Relaxed structures from a DFT study of interstitial Cu at the Ga core of the 30° Shockley partial in GaAs (F-43m)

They can include metastable forms and reference structures, such as a clean host or a free molecule. Learned potentials proposed many of the starting structures, and made any amorphous part.

The defect in the perfect supercell (As288CuGa288, charge +3), relaxed in r2SCAN:
577
Lattice="20.8284 -19.6372 0 20.8284 19.6372 0 0 0 16.0337" pbc="T T T"
As 20.829 -17.179 0
Ga 23.146 -16.364 0.001
As 16.201 -13.897 0
As 23.142 -13.908 0
Ga 18.517 -13.085 0.001
Ga 25.457 -13.093 0.001
As 11.568 -10.632 0
As 18.514 -10.631 0
As 25.456 -10.636 -0.001
Ga 13.882 -9.817 0.001
Ga 20.828 -9.817 0.001
Ga 27.769 -9.821 0
As 13.883 -7.362 0
As 20.827 -7.362 -0.001
As 27.769 -7.363 -0.001
Ga 9.255 -6.546 0.001
Ga 16.197 -6.547 0.001
Ga 23.14 -6.547 0
Ga 30.082 -6.548 0
As 37.074 -4.165 -0.001
As 9.257 -4.09 0
As 16.198 -4.091 -0.001
As 23.14 -4.091 -0.001
As 30.09 -4.089 -0.001
Ga 4.634 -3.274 0.001
Ga 11.57 -3.275 0.001
Ga 18.511 -3.276 0
Ga 25.452 -3.274 0
Ga 32.403 -3.271 0
Cu 36.146 -1.947 -0.001
As 4.63 -0.818 0
As 11.57 -0.819 0
As 18.511 -0.82 -0.001
As 25.448 -0.818 -0.001
As 32.379 -0.811 0
As 39.334 -0.82 0
Ga 0.007 0.002 0.001
Ga 6.944 -0.002 0.001
Ga 13.884 -0.004 0.001
Ga 20.824 -0.004 0
Ga 27.757 0.002 0
Ga 34.65 0.089 0.002
As 6.942 2.454 0
As 13.884 2.452 -0.001
As 20.826 2.453 -0.001
As 27.764 2.457 -0.001
As 34.72 2.51 -0.001
Ga 9.256 3.267 0.001
Ga 16.197 3.266 0
Ga 23.137 3.27 0
Ga 30.073 3.28 0
Ga 37.05 3.29 0.001
As 9.254 5.723 -0.001
As 16.198 5.723 -0.001
As 23.14 5.727 -0.001
As 30.079 5.733 0
Ga 11.567 6.534 0
Ga 18.512 6.536 0
Ga 25.452 6.545 0
Ga 32.392 6.551 0.001
As 11.562 8.99 -0.001
As 18.514 8.994 -0.001
As 25.455 9.001 0
Ga 13.875 9.791 0
Ga 20.828 9.81 0
Ga 27.767 9.819 0.001
As 13.849 12.252 -0.001
As 20.832 12.268 0
As 27.77 12.275 0
Ga 16.17 12.979 0.001
Ga 23.146 13.088 0.001
As 23.149 15.545 0
Ga 18.554 16.353 0
Ga 19.683 -16.355 2.008
As 19.673 -13.902 2.005
As 26.613 -13.91 2.004
Ga 15.04 -13.087 2.007
Ga 21.988 -13.089 2.006
As 15.04 -10.633 2.004
As 21.985 -10.634 2.004
As 28.924 -10.639 2.004
Ga 10.409 -9.817 2.005
Ga 17.355 -9.818 2.005
Ga 24.299 -9.819 2.005
As 10.412 -7.362 2.004
As 17.355 -7.363 2.004
As 24.298 -7.363 2.003
As 31.232 -7.37 2.006
Ga 33.543 -6.563 2.017
Ga 12.726 -6.546 2.005
Ga 19.668 -6.547 2.005
Ga 26.61 -6.548 2.004
As 5.787 -4.091 2.005
As 12.727 -4.091 2.004
As 19.669 -4.091 2.003
As 26.612 -4.091 2.002
As 33.542 -4.102 2.013
Ga 8.101 -3.274 2.005
Ga 15.041 -3.276 2.005
Ga 21.982 -3.275 2.004
Ga 28.923 -3.274 2.004
As 1.159 -0.818 2.005
As 8.1 -0.818 2.004
As 15.041 -0.82 2.004
As 21.981 -0.819 2.003
As 28.914 -0.817 2.003
Ga 3.475 0 2.005
Ga 10.414 -0.003 2.005
Ga 17.354 -0.004 2.004
Ga 24.292 -0.001 2.005
Ga 31.217 0.011 2.005
Ga 38.213 0.023 2.024
As 3.472 2.456 2.005
As 10.413 2.453 2.004
As 17.355 2.452 2.003
As 24.295 2.455 2.004
As 31.233 2.463 2.004
As 38.194 2.472 2.009
Ga 5.787 3.271 2.005
Ga 12.727 3.267 2.005
Ga 19.668 3.267 2.004
Ga 26.606 3.274 2.005
Ga 33.54 3.288 2.014
As 12.726 5.723 2.004
As 19.67 5.724 2.004
As 26.609 5.729 2.004
As 33.552 5.739 2.006
Ga 8.098 6.541 2.005
Ga 15.04 6.535 2.005
Ga 21.982 6.541 2.005
Ga 28.921 6.548 2.005
As 15.04 8.993 2.005
As 21.985 8.998 2.004
As 28.925 9.003 2.004
Ga 10.409 9.809 2.006
Ga 17.357 9.8 2.007
Ga 24.298 9.816 2.005
As 17.361 12.262 2.012
As 24.3 12.273 2.005
Ga 19.678 13.084 2.003
Ga 26.614 13.09 2.005
As 19.687 15.542 2.011
Ga 22.001 16.363 2.007
Ga 35.859 -3.333 2.092
As 35.874 -0.77 2.077
As 20.832 -17.178 4.011
Ga 23.147 -16.363 4.011
As 16.197 -13.905 4.01
As 23.143 -13.907 4.009
Ga 18.513 -13.089 4.01
Ga 25.457 -13.093 4.01
As 11.568 -10.631 4.009
As 18.512 -10.635 4.008
As 25.455 -10.637 4.008
Ga 13.882 -9.817 4.01
Ga 20.826 -9.819 4.009
Ga 27.767 -9.823 4.01
As 13.883 -7.362 4.008
As 20.826 -7.364 4.008
As 27.765 -7.366 4.008
Ga 30.076 -6.553 4.012
Ga 9.255 -6.546 4.009
Ga 16.197 -6.547 4.009
Ga 23.139 -6.548 4.009
As 9.257 -4.09 4.008
As 16.198 -4.091 4.008
As 23.14 -4.092 4.007
As 30.073 -4.096 4.01
As 37.059 -4.106 4.046
Ga 4.633 -3.274 4.01
Ga 11.571 -3.275 4.009
Ga 18.511 -3.276 4.009
Ga 25.452 -3.275 4.008
Ga 32.383 -3.285 4.021
As 4.629 -0.818 4.008
As 11.571 -0.819 4.008
As 18.511 -0.82 4.008
As 25.45 -0.818 4.008
As 32.358 -0.827 4.012
As 39.356 -0.814 4.019
Ga 0.014 0.005 4.014
Ga 6.943 -0.002 4.009
Ga 13.884 -0.004 4.009
Ga 20.823 -0.004 4.008
Ga 27.759 0.002 4.01
As 6.943 2.455 4.008
As 13.884 2.452 4.008
As 20.825 2.453 4.008
As 27.764 2.457 4.008
As 34.709 2.469 4.011
Ga 9.257 3.269 4.009
Ga 16.198 3.266 4.009
Ga 23.137 3.27 4.008
Ga 30.074 3.278 4.012
Ga 37.03 3.279 4.015
As 9.255 5.726 4.008
As 16.198 5.723 4.008
As 23.14 5.727 4.008
As 30.08 5.733 4.009
Ga 11.569 6.539 4.009
Ga 18.512 6.536 4.009
Ga 25.452 6.545 4.009
Ga 32.391 6.552 4.011
As 11.568 8.996 4.009
As 18.515 8.994 4.011
As 25.455 9.001 4.008
Ga 13.882 9.806 4.01
Ga 20.828 9.812 4.009
Ga 27.767 9.819 4.009
As 13.882 12.266 4.013
As 20.828 12.27 4.009
As 27.77 12.274 4.008
Ga 16.196 13.069 4.016
Ga 23.143 13.088 4.009
As 23.148 15.545 4.011
Ga 18.54 16.369 4.013
Ga 34.635 0.024 4.086
Ga 19.674 -16.361 6.015
As 19.67 -13.907 6.013
As 26.613 -13.909 6.013
Ga 15.038 -13.087 6.015
Ga 21.985 -13.091 6.014
As 15.04 -10.633 6.013
As 21.983 -10.636 6.012
As 28.926 -10.639 6.012
Ga 10.409 -9.816 6.014
Ga 17.354 -9.818 6.014
Ga 24.297 -9.821 6.013
As 10.412 -7.361 6.013
As 17.355 -7.363 6.012
As 24.296 -7.365 6.012
As 31.237 -7.368 6.013
Ga 33.55 -6.555 6.017
Ga 12.726 -6.546 6.013
Ga 19.668 -6.548 6.013
Ga 26.608 -6.549 6.014
As 5.788 -4.091 6.013
As 12.728 -4.091 6.012
As 19.669 -4.092 6.012
As 26.607 -4.092 6.012
As 33.551 -4.096 6.016
Ga 8.101 -3.274 6.013
Ga 15.041 -3.275 6.013
Ga 21.981 -3.276 6.012
Ga 28.917 -3.275 6.016
Ga 35.86 -3.277 6.026
As 1.162 -0.817 6.016
As 8.1 -0.818 6.012
As 15.041 -0.82 6.012
As 21.98 -0.819 6.011
As 28.912 -0.818 6.015
As 35.872 -0.82 6.021
Ga 3.476 0 6.015
Ga 10.414 -0.003 6.013
Ga 17.354 -0.004 6.013
Ga 24.291 -0.001 6.012
Ga 31.218 0.005 6.024
Ga 38.187 0.008 6.016
As 3.473 2.456 6.013
As 10.414 2.453 6.012
As 17.355 2.452 6.012
As 24.295 2.455 6.012
As 31.234 2.459 6.013
As 38.185 2.46 6.016
Ga 5.787 3.271 6.014
Ga 12.727 3.268 6.013
Ga 19.668 3.267 6.013
Ga 26.606 3.274 6.013
Ga 33.544 3.283 6.02
As 12.727 5.724 6.012
As 19.67 5.724 6.012
As 26.609 5.729 6.012
As 33.552 5.736 6.013
Ga 8.099 6.542 6.013
Ga 15.041 6.537 6.013
Ga 21.982 6.541 6.013
Ga 28.921 6.548 6.013
As 15.042 8.995 6.013
As 21.984 8.998 6.013
As 28.925 9.003 6.013
Ga 10.41 9.812 6.014
Ga 17.355 9.807 6.015
Ga 24.297 9.816 6.013
As 17.36 12.265 6.017
As 24.299 12.273 6.012
Ga 19.673 13.086 6.014
Ga 26.613 13.09 6.013
As 19.679 15.544 6.018
Ga 21.993 16.364 6.016
As 20.829 -17.18 8.017
Ga 23.144 -16.364 8.018
As 16.197 -13.905 8.017
As 23.142 -13.908 8.017
Ga 18.512 -13.09 8.018
Ga 25.456 -13.094 8.018
As 11.568 -10.632 8.017
As 18.511 -10.635 8.017
As 25.455 -10.637 8.016
Ga 13.882 -9.817 8.018
Ga 20.825 -9.82 8.018
Ga 27.768 -9.822 8.017
As 13.883 -7.362 8.017
As 20.825 -7.364 8.016
As 27.767 -7.365 8.016
Ga 30.079 -6.55 8.017
Ga 9.254 -6.545 8.018
Ga 16.197 -6.547 8.018
Ga 23.137 -6.548 8.017
As 9.257 -4.09 8.017
As 16.198 -4.091 8.016
As 23.138 -4.092 8.016
As 30.079 -4.093 8.016
As 37.031 -4.096 8.016
Ga 4.633 -3.274 8.018
Ga 11.571 -3.275 8.018
Ga 18.512 -3.276 8.017
Ga 25.449 -3.275 8.017
Ga 32.388 -3.274 8.017
As 4.632 -0.818 8.017
As 11.57 -0.819 8.017
As 18.511 -0.82 8.016
As 25.446 -0.819 8.016
As 32.391 -0.817 8.016
As 39.341 -0.817 8.017
Ga 0.001 0.002 8.018
Ga 6.946 -0.001 8.018
Ga 13.884 -0.004 8.017
Ga 20.823 -0.004 8.017
Ga 27.754 0.002 8.017
Ga 34.701 0.007 8.018
As 6.944 2.455 8.017
As 13.884 2.452 8.016
As 20.826 2.453 8.016
As 27.764 2.457 8.016
As 34.709 2.461 8.017
Ga 9.257 3.269 8.018
Ga 16.198 3.267 8.017
Ga 23.137 3.27 8.017
Ga 30.074 3.278 8.017
Ga 37.023 3.279 8.018
As 9.256 5.726 8.016
As 16.199 5.723 8.016
As 23.14 5.727 8.016
As 30.08 5.732 8.017
Ga 11.57 6.539 8.017
Ga 18.512 6.537 8.017
Ga 25.452 6.545 8.017
Ga 32.391 6.551 8.018
As 11.569 8.997 8.016
As 18.515 8.994 8.016
As 25.454 9.001 8.017
Ga 13.882 9.809 8.017
Ga 20.827 9.813 8.017
Ga 27.767 9.819 8.017
As 13.883 12.267 8.016
As 20.829 12.271 8.017
As 27.769 12.275 8.017
Ga 16.196 13.082 8.017
Ga 23.144 13.088 8.018
As 23.149 15.545 8.017
Ga 18.516 16.365 8.017
Ga 19.674 -16.361 10.021
As 19.67 -13.907 10.021
As 26.613 -13.909 10.02
Ga 15.038 -13.087 10.021
Ga 21.985 -13.091 10.022
As 15.04 -10.633 10.021
As 21.983 -10.636 10.02
As 28.926 -10.639 10.02
Ga 10.409 -9.816 10.021
Ga 17.354 -9.818 10.022
Ga 24.297 -9.821 10.021
As 10.412 -7.361 10.021
As 17.355 -7.363 10.021
As 24.296 -7.365 10.02
As 31.237 -7.368 10.019
Ga 33.55 -6.555 10.017
Ga 12.726 -6.546 10.022
Ga 19.668 -6.548 10.022
Ga 26.608 -6.549 10.02
As 5.788 -4.091 10.021
As 12.728 -4.091 10.021
As 19.669 -4.092 10.021
As 26.607 -4.092 10.02
As 33.551 -4.096 10.016
Ga 8.101 -3.274 10.022
Ga 15.041 -3.275 10.021
Ga 21.981 -3.276 10.022
Ga 28.917 -3.275 10.018
Ga 35.86 -3.276 10.008
As 1.162 -0.817 10.018
As 8.1 -0.818 10.021
As 15.041 -0.82 10.02
As 21.98 -0.82 10.021
As 28.912 -0.819 10.018
As 35.872 -0.82 10.014
Ga 3.476 0 10.021
Ga 10.414 -0.003 10.022
Ga 17.354 -0.004 10.021
Ga 24.291 -0.001 10.022
Ga 31.218 0.005 10.01
Ga 38.187 0.008 10.019
As 3.473 2.456 10.02
As 10.414 2.454 10.021
As 17.355 2.452 10.02
As 24.295 2.455 10.021
As 31.234 2.459 10.02
As 38.185 2.46 10.018
Ga 5.787 3.271 10.021
Ga 12.727 3.268 10.021
Ga 19.668 3.267 10.021
Ga 26.606 3.274 10.021
Ga 33.544 3.283 10.015
As 12.727 5.724 10.02
As 19.67 5.724 10.02
As 26.609 5.729 10.021
As 33.552 5.736 10.02
Ga 8.099 6.542 10.021
Ga 15.041 6.537 10.021
Ga 21.982 6.541 10.021
Ga 28.921 6.548 10.021
As 15.042 8.995 10.019
As 21.984 8.998 10.02
As 28.925 9.003 10.021
Ga 10.41 9.812 10.02
Ga 17.355 9.807 10.019
Ga 24.297 9.816 10.021
As 17.36 12.265 10.016
As 24.299 12.273 10.021
Ga 19.673 13.086 10.021
Ga 26.613 13.09 10.022
As 19.679 15.544 10.015
Ga 21.993 16.363 10.02
As 20.833 -17.178 12.023
Ga 23.147 -16.363 12.025
As 16.197 -13.905 12.024
As 23.143 -13.907 12.024
Ga 18.513 -13.089 12.025
Ga 25.457 -13.093 12.025
As 11.568 -10.631 12.024
As 18.512 -10.635 12.025
As 25.455 -10.637 12.024
Ga 13.882 -9.817 12.026
Ga 20.826 -9.82 12.026
Ga 27.767 -9.823 12.025
As 13.883 -7.362 12.025
As 20.826 -7.364 12.025
As 27.765 -7.366 12.023
Ga 30.076 -6.553 12.022
Ga 9.255 -6.546 12.026
Ga 16.197 -6.547 12.026
Ga 23.139 -6.548 12.026
As 9.257 -4.09 12.025
As 16.198 -4.091 12.025
As 23.14 -4.092 12.025
As 30.073 -4.096 12.023
As 37.059 -4.106 11.986
Ga 4.633 -3.274 12.025
Ga 11.571 -3.275 12.026
Ga 18.511 -3.276 12.026
Ga 25.452 -3.275 12.026
Ga 32.383 -3.285 12.012
As 4.629 -0.818 12.025
As 11.571 -0.819 12.025
As 18.511 -0.82 12.025
As 25.45 -0.818 12.024
As 32.358 -0.828 12.021
As 39.356 -0.814 12.014
Ga 0.014 0.005 12.022
Ga 6.943 -0.002 12.026
Ga 13.884 -0.004 12.026
Ga 20.823 -0.004 12.026
Ga 27.759 0.002 12.024
Ga 34.635 0.024 11.95
As 6.943 2.455 12.025
As 13.884 2.452 12.024
As 20.825 2.453 12.025
As 27.764 2.457 12.024
As 34.708 2.47 12.023
Ga 9.257 3.269 12.026
Ga 16.198 3.266 12.025
Ga 23.137 3.27 12.025
Ga 30.074 3.278 12.022
Ga 37.03 3.279 12.02
As 9.256 5.726 12.024
As 16.198 5.723 12.024
As 23.14 5.727 12.025
As 30.08 5.733 12.024
Ga 11.569 6.539 12.025
Ga 18.512 6.536 12.025
Ga 25.452 6.545 12.025
Ga 32.391 6.553 12.024
As 11.568 8.996 12.024
As 18.515 8.994 12.022
As 25.455 9.001 12.025
Ga 13.882 9.806 12.024
Ga 20.828 9.812 12.025
Ga 27.767 9.819 12.026
As 13.882 12.266 12.019
As 20.828 12.27 12.024
As 27.77 12.274 12.025
Ga 16.196 13.069 12.018
Ga 23.143 13.088 12.026
As 23.148 15.545 12.022
Ga 18.54 16.369 12.022
Ga 35.86 -3.334 13.943
Ga 19.683 -16.355 14.028
As 19.673 -13.902 14.029
As 26.613 -13.91 14.029
Ga 15.04 -13.087 14.029
Ga 21.988 -13.089 14.03
As 15.04 -10.633 14.029
As 21.985 -10.634 14.029
As 28.924 -10.639 14.028
Ga 10.409 -9.817 14.03
Ga 17.355 -9.818 14.03
Ga 24.299 -9.82 14.03
As 10.412 -7.362 14.029
As 17.355 -7.362 14.029
As 24.298 -7.363 14.029
As 31.232 -7.37 14.026
Ga 33.543 -6.563 14.017
Ga 12.726 -6.546 14.03
Ga 19.668 -6.547 14.03
Ga 26.61 -6.548 14.03
As 5.787 -4.091 14.029
As 12.727 -4.091 14.029
As 19.669 -4.091 14.029
As 26.612 -4.091 14.03
As 33.542 -4.102 14.019
Ga 8.101 -3.274 14.03
Ga 15.041 -3.276 14.03
Ga 21.982 -3.275 14.03
Ga 28.923 -3.274 14.03
As 1.159 -0.818 14.029
As 8.1 -0.818 14.029
As 15.041 -0.82 14.029
As 21.981 -0.819 14.029
As 28.914 -0.817 14.029
As 35.874 -0.77 13.957
Ga 3.475 0 14.031
Ga 10.414 -0.003 14.03
Ga 17.354 -0.004 14.03
Ga 24.292 -0.001 14.029
Ga 31.217 0.011 14.029
Ga 38.213 0.023 14.011
As 3.472 2.456 14.029
As 10.413 2.453 14.029
As 17.355 2.452 14.029
As 24.295 2.455 14.029
As 31.233 2.463 14.029
As 38.194 2.472 14.025
Ga 5.787 3.271 14.03
Ga 12.727 3.267 14.03
Ga 19.668 3.267 14.03
Ga 26.606 3.274 14.029
Ga 33.539 3.288 14.021
As 12.726 5.723 14.028
As 19.67 5.724 14.029
As 26.61 5.729 14.029
As 33.552 5.739 14.028
Ga 8.098 6.541 14.03
Ga 15.04 6.535 14.029
Ga 21.982 6.541 14.03
Ga 28.921 6.548 14.029
As 15.04 8.993 14.028
As 21.985 8.998 14.029
As 28.925 9.003 14.029
Ga 10.409 9.809 14.028
Ga 17.356 9.8 14.028
Ga 24.298 9.816 14.03
As 17.361 12.263 14.021
As 24.3 12.273 14.029
Ga 19.678 13.084 14.032
Ga 26.614 13.09 14.03
As 19.687 15.541 14.023
Ga 22.001 16.363 14.028
